Relaxed structures: Fm-3m Cu(100) on Pca21 CoAsS(010)

5 cells of Cu(100) on 1 of CoAsS(010), with [031] along [001]; the film is strained by −1.8% and −1.9% in the plane and +2.3% along its normal. The learned potential PET-MAD placed the film on the substrate, for up to three pairs of terminations. DFT then relaxed up to 6 Å on each side of the interface, with the rest of the substrate held and the rest of the film rigid, and the same atoms of each slab alone.

The interface (As16Co16Cu35S16), relaxed in r2SCAN+rVV10:
83
Lattice="5.5386 0 0 0 5.544 0 0 0 48" pbc="T T F"
S 0.743 3.475 7.396
S 3.513 4.838 7.394
Co 2.736 2.874 8.074
Co 5.507 5.437 8.074
As 2.103 0.671 8.584
As 4.87 2.096 8.584
As 2.1 3.445 10.146
As 4.869 4.868 10.146
Co 2.765 0.044 10.845
Co 5.533 2.726 10.845
S 0.677 0.662 11.436
S 3.446 2.109 11.438
S 0.666 3.426 12.887
S 3.435 4.89 12.887
Co 2.772 2.801 13.499
Co 0.003 5.515 13.499
As 2.119 0.664 14.216
As 4.888 2.108 14.216
As 2.119 3.436 15.662
As 4.888 4.88 15.662
Co 2.772 0.029 16.379
Co 0.003 2.743 16.379
S 0.666 0.654 16.991
S 3.435 2.118 16.991
S 0.666 3.426 18.438
S 3.435 4.89 18.438
Co 2.772 2.801 19.049
Co 0.003 5.515 19.049
As 2.119 0.664 19.766
As 4.888 2.108 19.766
As 2.119 3.436 21.212
As 4.888 4.88 21.212
Co 2.772 0.029 21.93
Co 0.003 2.743 21.93
S 0.666 0.654 22.541
S 3.435 2.118 22.541
S 0.673 3.434 23.987
S 3.445 4.891 23.986
Co 2.769 2.814 24.598
Co 0.001 5.514 24.604
As 2.12 0.678 25.282
As 4.887 2.111 25.292
As 2.095 3.491 26.795
As 4.866 4.859 26.841
Co 2.774 0.066 27.421
Co 0.004 2.745 27.44
S 0.778 0.75 27.952
S 3.523 2.067 28.001
Cu 4.684 4.068 29.702
Cu 2.465 2.995 29.827
Cu 1.357 5.128 29.806
Cu 3.547 0.698 29.875
Cu 0.264 1.874 29.887
Cu 5.234 0.176 31.64
Cu 0.798 3.515 31.62
Cu 3.026 4.618 31.626
Cu 1.912 1.294 31.684
Cu 4.125 2.406 31.661
Cu 3.576 0.736 33.48
Cu 0.247 1.851 33.477
Cu 2.463 2.966 33.472
Cu 4.681 4.068 33.469
Cu 1.356 5.168 33.468
Cu 5.234 0.186 35.296
Cu 1.911 1.295 35.296
Cu 4.126 2.404 35.296
Cu 0.803 3.512 35.296
Cu 3.018 4.621 35.296
Cu 3.572 0.742 37.094
Cu 0.249 1.85 37.094
Cu 2.465 2.959 37.094
Cu 4.68 4.068 37.094
Cu 1.357 5.177 37.094
Cu 5.232 0.185 38.909
Cu 1.909 1.294 38.909
Cu 4.125 2.403 38.909
Cu 0.801 3.512 38.909
Cu 3.017 4.621 38.909
Cu 3.57 0.74 40.671
Cu 0.247 1.849 40.671
Cu 2.462 2.958 40.671
Cu 4.678 4.066 40.671
Cu 1.355 5.175 40.671

The strained slab of Fm-3m Cu(100) alone (Cu35), relaxed in r2SCAN+rVV10:
35
Lattice="5.5386 0 0 0 5.544 0 0 0 24" pbc="T T F"
Cu 3.57 0.757 6.582
Cu 0.247 1.866 6.581
Cu 2.463 2.974 6.581
Cu 4.678 4.084 6.581
Cu 1.355 5.192 6.581
Cu 5.232 0.203 8.357
Cu 1.909 1.311 8.356
Cu 4.125 2.42 8.357
Cu 0.801 3.529 8.356
Cu 3.016 4.638 8.357
Cu 3.57 0.757 10.18
Cu 0.247 1.866 10.18
Cu 2.463 2.974 10.18
Cu 4.678 4.083 10.18
Cu 1.355 5.192 10.18
Cu 5.232 0.202 12.001
Cu 1.909 1.311 12.001
Cu 4.124 2.42 12.001
Cu 0.801 3.528 12.001
Cu 3.017 4.637 12.001
Cu 3.571 0.758 13.799
Cu 0.247 1.866 13.799
Cu 2.463 2.975 13.799
Cu 4.678 4.084 13.799
Cu 1.355 5.193 13.799
Cu 5.23 0.202 15.614
Cu 1.907 1.31 15.614
Cu 4.123 2.419 15.614
Cu 0.799 3.528 15.614
Cu 3.015 4.637 15.614
Cu 3.568 0.756 17.376
Cu 0.245 1.865 17.376
Cu 2.46 2.974 17.376
Cu 4.676 4.082 17.376
Cu 1.353 5.191 17.376
